Relaxed surfaces of SmZr2N3 (P-3m1)

Miller indices refer to the conventional cell with roughly a = 3.3 Å, c = 8.3 Å. A slab's termination, or an adsorbate's site, needn't be the most stable one. Unless it was free, the lattice is the bulk crystal's, which may come from another functional.

A (10-12) slab (15 N, 5 Sm and 10 Zr atoms), relaxed in r2SCAN:
30
Lattice="3.3147 0 0 0 10.0893 0 0 0 25.1627" pbc="T T F"
N 1.657 4.922 7.769
Sm 0 6.883 7.814
N 1.657 1.786 7.924
N 1.657 8.747 7.914
Zr 0 3.433 7.971
Zr 0 0.162 8.069
N 0 3.359 10.081
N 0 0.154 10.228
Zr 1.657 1.783 10.249
Sm 1.657 5.241 10.234
Zr 1.657 8.588 10.242
N 0 7.059 10.262
Zr 0 0.138 12.548
N 1.657 1.684 12.484
Sm 0 3.555 12.581
Zr 0 6.972 12.614
N 1.657 8.6 12.581
N 1.657 5.427 12.679
N 0 0.051 14.901
Sm 1.657 1.869 14.929
Zr 1.657 5.328 14.914
N 0 6.956 14.934
Zr 1.657 8.611 14.921
N 0 3.751 15.082
Zr 0 6.949 17.094
Zr 0 3.678 17.192
N 1.657 5.325 17.239
N 1.657 8.453 17.249
Sm 0 0.227 17.349
N 1.657 2.188 17.393

A (10-13) slab (36 N, 12 Sm and 24 Zr atoms), relaxed in r2SCAN:
72
Lattice="6.6295 0 0 1.6574 11.9581 0 0 0 27.4098" pbc="T T F"
Sm 6.618 0.444 7.685
N 1.559 1.96 8.294
N 5.064 1.967 8.285
Zr 3.312 3.244 8.624
Zr 6.63 3.454 8.703
N 1.679 4.93 8.821
N 4.953 4.926 8.84
Zr 3.311 6.497 9.169
Zr 6.631 6.565 9.188
N 4.972 8.016 9.248
N 1.651 7.998 9.292
Sm 3.317 9.862 9.596
Sm 6.617 9.878 9.587
N 1.66 11.724 10.023
N 4.971 11.673 10.23
Zr 1.702 1.202 10.39
Zr 4.937 1.211 10.417
N 3.316 2.876 10.732
N 6.63 2.896 10.757
Zr 1.667 4.489 11.108
Zr 4.957 4.493 11.114
N 3.315 6.053 11.23
N 6.626 6.059 11.241
Sm 1.658 7.877 11.743
Sm 4.972 7.876 11.734
N 3.311 9.657 12.12
N 6.634 9.659 12.119
Zr 1.658 11.184 12.313
Zr 4.972 11.151 12.406
N 1.65 0.797 12.719
N 4.977 0.797 12.716
Zr 3.307 2.388 12.995
Zr 6.634 2.405 13.027
N 4.974 3.922 13.247
N 1.657 3.921 13.252
Sm 3.315 5.753 13.704
Sm 6.629 5.759 13.705
N 1.658 7.591 14.157
N 4.97 7.59 14.163
Zr 3.311 9.107 14.383
Zr 6.638 9.124 14.415
N 1.665 10.715 14.691
N 4.967 10.715 14.694
Zr 4.973 0.361 15.003
Zr 1.656 0.328 15.097
N 3.311 1.853 15.29
N 6.634 1.855 15.29
Sm 1.657 3.635 15.667
Sm 4.972 3.636 15.676
N 3.318 5.453 16.169
N 6.629 5.459 16.18
Zr 1.647 7.023 16.301
Zr 4.987 7.019 16.296
N 3.314 8.616 16.653
N 6.629 8.636 16.678
Zr 1.613 10.31 17.02
Zr 5.007 10.301 16.993
N 6.631 11.798 17.18
N 3.312 11.746 17.387
Sm 3.328 1.634 17.822
Sm 6.627 1.65 17.814
N 1.664 3.514 18.117
N 4.972 3.496 18.161
Zr 3.313 4.947 18.221
Zr 6.633 5.015 18.241
N 1.636 6.582 18.589
N 4.991 6.586 18.57
Zr 3.314 8.058 18.707
Zr 6.632 8.268 18.786
N 4.88 9.545 19.125
N 1.755 9.552 19.116
Sm 3.326 11.068 19.725

A (10-11) slab (30 N, 10 Sm and 20 Zr atoms), relaxed in r2SCAN:
60
Lattice="6.6295 0 0 1.6574 8.779 0 0 0 29.0242" pbc="T T F"
Sm 1.667 8.301 7.513
N 3.19 6.804 8.167
N 6.759 6.81 8.169
Zr 4.982 5.533 8.727
Zr 1.657 5.385 8.814
N 3.348 3.904 9.158
N 6.592 3.939 9.168
N 6.634 0.849 9.731
Zr 1.673 2.39 9.709
Zr 4.958 2.444 9.687
N 3.315 0.975 10.098
Sm 3.341 7.928 10.344
Sm 6.604 7.94 10.338
N 1.654 6.038 10.811
N 4.976 6.063 10.764
Zr 3.318 4.564 11.392
Zr 6.626 4.572 11.385
N 1.655 2.989 11.799
N 4.973 2.99 11.791
Zr 3.315 1.406 12.302
Zr 6.631 1.404 12.268
N 3.322 8.741 12.764
N 6.621 8.742 12.764
Sm 1.658 6.915 13.121
Sm 4.972 6.913 13.122
N 3.315 5.1 13.594
N 6.628 5.092 13.581
Zr 1.656 3.622 14.036
Zr 4.97 3.621 14.039
N 3.316 2.047 14.517
N 6.628 2.039 14.507
Zr 1.658 0.463 14.988
Zr 4.974 0.465 14.985
N 1.657 7.764 15.43
N 4.973 7.773 15.443
Sm 3.314 5.95 15.904
Sm 6.63 5.952 15.903
N 1.65 4.124 16.26
N 4.981 4.123 16.26
Zr 6.629 2.68 16.723
Zr 3.313 2.681 16.757
N 1.659 1.097 17.225
N 4.971 1.095 17.233
Zr 1.654 8.3 17.632
Zr 4.975 8.293 17.639
N 3.318 6.827 18.213
N 6.625 6.802 18.26
Sm 1.632 4.937 18.68
Sm 4.998 4.925 18.686
N 6.63 3.111 18.926
Zr 4.986 1.642 19.338
Zr 1.642 1.695 19.315
N 3.31 3.236 19.294
N 3.353 0.146 19.857
N 6.596 0.181 19.866
Zr 3.315 7.48 20.21
Zr 6.619 7.332 20.297
N 1.782 6.061 20.857
N 4.842 6.055 20.855
Sm 3.305 4.564 21.511

A (0001) slab (12 N, 4 Sm and 8 Zr atoms), relaxed in r2SCAN:
24
Lattice="3.3147 0 0 0 5.7413 0 0 0 32.0529" pbc="T T F"
Sm 0 5.561 7.937
N 1.657 0.849 9.291
N 0 3.902 9.468
Zr 0 1.927 10.442
Zr 1.657 4.721 10.614
N 0 0.031 11.888
N 1.657 2.842 11.874
Zr 1.657 0.975 13.201
Zr 0 3.824 13.226
N 0 1.909 14.413
N 1.657 4.778 14.418
Sm 0 0 16.024
Sm 1.657 2.87 16.029
N 1.657 0.962 17.639
N 0 3.834 17.635
Zr 1.657 4.788 18.827
Zr 0 1.896 18.851
N 0 0.028 20.179
N 1.657 2.839 20.165
Zr 0 3.891 21.439
Zr 1.657 0.944 21.611
N 1.657 4.71 22.585
N 0 2.022 22.762
Sm 1.657 3.051 24.116

A (10-12) slab (12 N, 4 Sm and 8 Zr atoms), relaxed in RPBE:
24
Lattice="3.3438 0 0 0 10.1663 0 0 0 22.8588" pbc="T T F"
N 1.672 4.958 7.778
Sm 0 6.927 7.802
N 1.672 1.78 7.937
N 1.672 8.804 7.929
Zr 0 3.432 7.993
Zr 0 0.16 8.102
N 0 3.369 10.076
N 0 0.145 10.205
N 0 7.086 10.173
Zr 1.672 1.787 10.312
Sm 1.672 5.252 10.266
Zr 1.672 8.63 10.307
Zr 0 6.997 12.547
Zr 0 0.154 12.552
Sm 0 3.533 12.593
N 1.672 1.698 12.685
N 1.672 8.639 12.654
N 1.672 5.416 12.783
Zr 1.672 8.624 14.757
Zr 1.672 5.353 14.866
N 0 7.004 14.921
N 0 10.147 14.929
Sm 1.672 1.857 15.056
N 0 3.826 15.08

A (10-12) slab with H added as an adsorbate (1 H, 24 N, 8 Sm and 16 Zr atoms), relaxed in RPBE with the first 24 atoms held:
49
Lattice="6.6877 0 0 0 10.1663 0 0 0 22.8588" pbc="T T F"
N 1.672 4.958 6.528
N 5.016 4.958 6.528
Sm 0 6.927 6.552
Sm 3.344 6.927 6.552
N 1.672 1.78 6.687
N 5.016 1.78 6.687
Zr 0 3.432 6.743
Zr 3.344 3.432 6.743
N 1.672 8.804 6.679
N 5.016 8.804 6.679
Zr 0 0.16 6.852
Zr 3.344 0.16 6.852
N 0 3.369 8.826
N 3.344 3.369 8.826
N 0 7.086 8.923
N 3.344 7.086 8.923
N 0 0.145 8.955
N 3.344 0.145 8.955
Sm 1.672 5.252 9.016
Sm 5.016 5.252 9.016
Zr 1.672 1.787 9.062
Zr 5.016 1.787 9.062
Zr 1.672 8.63 9.057
Zr 5.016 8.63 9.057
Zr 0 0.17 11.329
Zr 3.344 0.181 11.316
Zr 0 6.996 11.29
Zr 3.344 6.995 11.288
Sm 0 3.516 11.358
Sm 3.344 3.508 11.37
N 1.674 8.637 11.41
N 5.014 8.638 11.41
N 1.675 1.692 11.47
N 5.012 1.692 11.471
N 1.674 5.421 11.532
N 5.014 5.421 11.532
Zr 1.674 8.625 13.507
Zr 5.014 8.625 13.507
Zr 1.666 5.356 13.612
Zr 5.022 5.356 13.612
N 0 10.094 13.565
N 0 7.008 13.658
N 3.344 7.007 13.652
N 3.344 10.151 13.705
N 0 3.891 13.753
N 3.344 3.823 13.851
Sm 1.62 1.867 13.99
Sm 5.066 1.867 13.99
H 6.687 1.777 15.625

A (10-12) slab with H added as an adsorbate (1 H, 24 N, 8 Sm and 16 Zr atoms), relaxed in RPBE with the first 24 atoms held:
49
Lattice="6.6877 0 0 0 10.1663 0 0 0 22.8588" pbc="T T F"
N 1.672 4.958 6.528
N 5.016 4.958 6.528
Sm 0 6.927 6.552
Sm 3.344 6.927 6.552
N 1.672 1.78 6.687
N 5.016 1.78 6.687
Zr 0 3.432 6.743
Zr 3.344 3.432 6.743
N 1.672 8.804 6.679
N 5.016 8.804 6.679
Zr 0 0.16 6.852
Zr 3.344 0.16 6.852
N 0 3.369 8.826
N 3.344 3.369 8.826
N 0 7.086 8.923
N 3.344 7.086 8.923
N 0 0.145 8.955
N 3.344 0.145 8.955
Sm 1.672 5.252 9.016
Sm 5.016 5.252 9.016
Zr 1.672 1.787 9.062
Zr 5.016 1.787 9.062
Zr 1.672 8.63 9.057
Zr 5.016 8.63 9.057
Zr 0.021 0.131 11.329
Zr 3.322 0.131 11.329
Sm 0.001 3.529 11.343
Sm 3.343 3.529 11.343
Zr 0.024 7.019 11.312
Zr 3.32 7.019 11.312
N 5.016 1.69 11.434
N 1.672 8.638 11.409
N 5.016 8.636 11.426
N 1.672 1.694 11.454
N 1.672 5.423 11.544
N 5.016 5.424 11.538
Zr 5.016 8.629 13.53
Zr 1.672 5.341 13.628
Zr 5.016 5.352 13.609
N 3.351 6.997 13.646
N 6.68 6.997 13.646
N 3.362 10.158 13.625
N 6.67 10.158 13.625
Sm 1.672 1.845 13.84
Sm 5.016 1.861 13.804
N 0.003 3.819 13.824
N 3.34 3.819 13.824
Zr 1.672 8.62 13.753
H 1.672 8.778 15.716
